Relaxed structures: CaMg2Pt

One point defect at a time was put into CaMg2Pt: Ca vacancy; Ca-on-Pt antisite. The perfect cell has 32 atoms. Its lattice was held, and the atoms relaxed.

CaMg2Pt (Pnma), relaxed in r2SCAN:
{"group": "Pnma", "cell": {"a": 7.892, "b": 7.957, "c": 5.671}, "sites": [["Ca", "4c", 0.033, 0.25, 0.0968], ["Mg", "8d", 0.1651, 0.0575, 0.6042], ["Pt", "4c", 0.1265, 0.75, 0.3871]]}

CaMg2Pt (Pnma), relaxed in PBEsol:
{"group": "Pnma", "cell": {"a": 7.837, "b": 7.967, "c": 5.608}, "sites": [["Ca", "4c", 0.032, 0.25, 0.0974], ["Mg", "8d", 0.1661, 0.0574, 0.6055], ["Pt", "4c", 0.1262, 0.75, 0.3903]]}

A neutral Ca vacancy in CaMg2Pt (Pnma), 32-atom cell, relaxed in r2SCAN:
31
Lattice="-7.8915 0 -5.6712 7.8915 0 -5.6712 0 -7.9567 -5.6712" pbc="T T T"
Mg 1.306 -7.464 -13.633
Pt -1.02 -5.968 -13.393
Mg 5.305 -7.475 -11.954
Pt -4.902 -5.968 -11.975
Pt 2.974 -5.968 -12.007
Mg -2.672 -7.511 -11.908
Mg -2.672 -4.424 -11.908
Ca -0.261 -2.087 -11.92
Ca 0.279 -5.968 -10.761
Mg 2.663 -3.538 -10.753
Mg -1.224 -0.349 -9.193
Ca -3.691 -5.968 -9.073
Mg -1.313 -3.479 -9.102
Pt 1.001 -2.016 -9.127
Ca 4.184 -5.968 -8.998
Pt -1.042 -5.968 -8.009
Mg -6.585 -4.471 -7.961
Ca -4.199 -1.975 -7.959
Ca 3.693 -2.004 -7.959
Mg 1.232 -7.464 -7.794
Mg 1.232 -4.471 -7.794
Mg -2.587 -4.46 -6.283
Ca -0.261 -1.892 -6.249
Mg 2.577 -3.538 -5.071
Mg -5.315 -0.44 -5.071
Mg 2.663 -0.44 -5.081
Pt -2.932 -2.033 -5.04
Pt 4.96 -1.946 -5.04
Mg -1.224 -3.629 -3.522
Pt 1.001 -1.963 -3.456
Mg -1.313 -0.499 -3.431

A neutral Ca vacancy in CaMg2Pt (Pnma), 32-atom cell, relaxed in PBEsol:
31
Lattice="-7.8366 0 -5.6083 7.8366 0 -5.6083 0 -7.9675 -5.6083" pbc="T T T"
Mg 1.306 -7.473 -13.479
Pt -1.009 -5.976 -13.265
Pt 2.959 -5.976 -11.853
Mg -2.643 -7.522 -11.783
Mg 5.283 -7.483 -11.825
Pt -4.867 -5.976 -11.821
Mg -2.643 -4.429 -11.783
Ca -0.253 -2.093 -11.791
Ca 0.271 -5.976 -10.644
Mg 2.634 -3.546 -10.623
Mg -1.219 -0.346 -9.105
Ca -3.677 -5.976 -8.976
Mg -1.315 -3.486 -9.009
Pt 0.992 -2.02 -9.008
Ca 4.146 -5.976 -8.9
Pt -1.038 -5.976 -7.942
Mg -6.53 -4.478 -7.871
Ca -4.161 -1.976 -7.866
Ca 3.676 -2.008 -7.866
Mg 1.223 -7.475 -7.693
Mg 1.223 -4.477 -7.693
Mg -2.554 -4.468 -6.217
Ca -0.253 -1.891 -6.183
Mg 2.556 -3.54 -5.007
Pt -2.918 -2.032 -5.001
Pt 4.919 -1.951 -5.001
Mg -5.281 -0.443 -5.007
Mg 2.634 -0.437 -5.015
Mg -1.219 -3.638 -3.496
Pt 0.992 -1.964 -3.4
Mg -1.315 -0.498 -3.4

A neutral Ca-on-Pt antisite in CaMg2Pt (Pnma), 32-atom cell, relaxed in r2SCAN:
32
Lattice="-7.8915 0 -5.6712 7.8915 0 -5.6712 0 -7.9567 -5.6712" pbc="T T T"
Mg 1.149 -7.525 -13.764
Pt -1.016 -5.968 -13.486
Ca 3.187 -5.968 -12.101
Mg -2.666 -7.555 -12.006
Pt -4.956 -5.968 -12.011
Mg -2.666 -4.38 -12.006
Mg 5.636 -7.713 -11.905
Ca -0.164 -2.161 -11.873
Ca 0.108 -5.968 -10.729
Mg 2.663 -3.363 -10.552
Ca -3.565 -5.968 -9.372
Mg -1.351 -3.491 -9.063
Mg 6.486 -3.496 -9.096
Pt 0.913 -1.977 -9.135
Mg -1.405 -0.482 -9.096
Ca 4.226 -5.968 -8.925
Mg -6.742 -4.41 -8.093
Mg 1.256 -7.496 -7.934
Pt -1.073 -5.968 -7.866
Mg 1.256 -4.439 -7.934
Ca -4.275 -2.124 -7.877
Ca 3.616 -1.854 -7.877
Mg -2.256 -4.222 -6.233
Ca -0.164 -1.817 -6.202
Ca 0.275 -5.968 -5.133
Mg 2.605 -3.563 -5.073
Mg -5.286 -0.416 -5.073
Pt 4.937 -2.046 -5.034
Pt -2.955 -1.932 -5.034
Mg 2.663 -0.616 -4.881
Pt 0.913 -2.002 -3.463
Mg -1.351 -0.487 -3.392

A neutral Ca-on-Pt antisite in CaMg2Pt (Pnma), 32-atom cell, relaxed in PBEsol:
32
Lattice="-7.8366 0 -5.6083 7.8366 0 -5.6083 0 -7.9675 -5.6083" pbc="T T T"
Mg 1.16 -7.538 -13.582
Pt -1.007 -5.976 -13.359
Mg -2.642 -7.565 -11.874
Pt -4.92 -5.976 -11.864
Ca 3.172 -5.976 -11.945
Mg -2.642 -4.386 -11.874
Mg 5.599 -7.713 -11.779
Ca -0.169 -2.151 -11.741
Ca 0.1 -5.976 -10.615
Mg 2.627 -3.379 -10.45
Ca -3.549 -5.976 -9.263
Mg -1.345 -3.502 -8.98
Mg 6.44 -3.502 -8.993
Pt 0.907 -1.977 -9.016
Mg -1.396 -0.481 -8.993
Ca 4.19 -5.976 -8.825
Mg -6.676 -4.413 -7.974
Mg 1.256 -7.508 -7.837
Pt -1.053 -5.976 -7.798
Mg 1.256 -4.443 -7.837
Ca -4.236 -2.123 -7.796
Ca 3.601 -1.861 -7.796
Mg -2.237 -4.238 -6.171
Ca -0.169 -1.833 -6.133
Ca 0.27 -5.976 -5.061
Mg 2.578 -3.563 -5.015
Pt 4.896 -2.04 -4.995
Pt -2.94 -1.944 -4.995
Mg -5.259 -0.421 -5.015
Mg 2.627 -0.604 -4.842
Pt 0.907 -2.006 -3.408
Mg -1.345 -0.482 -3.371
